Relaxed structures from a DFT study of the gas-phase ligand exchange SiCl(CH3)3 + BH3 → SiH(CH3)3 + BH2Cl

They can include metastable forms and fragments. Learned potentials proposed many of the starting structures.

The reactants' complex (1 B, 3 C, 1 Cl, 12 H and 1 Si atoms, singlet), relaxed in ωB97X-D3(BJ):
18
pbc="F F F"
C 1.213 1.5 1.443
H 1.848 0.881 2.095
H 0.525 2.079 2.079
H 1.862 2.211 0.906
Si 0.279 0.453 0.225
C -0.885 1.454 -0.814
H -0.312 2.138 -1.462
H -1.501 0.805 -1.452
H -1.554 2.059 -0.183
C 1.394 -0.645 -0.766
H 0.815 -1.288 -1.444
H 2.08 -0.028 -1.37
H 1.997 -1.29 -0.109
Cl -0.92 -0.81 1.431
B -1.664 -2.295 -0.057
H -0.73 -3.05 -0.046
H -1.784 -1.564 -1.006
H -2.661 -2.611 0.531
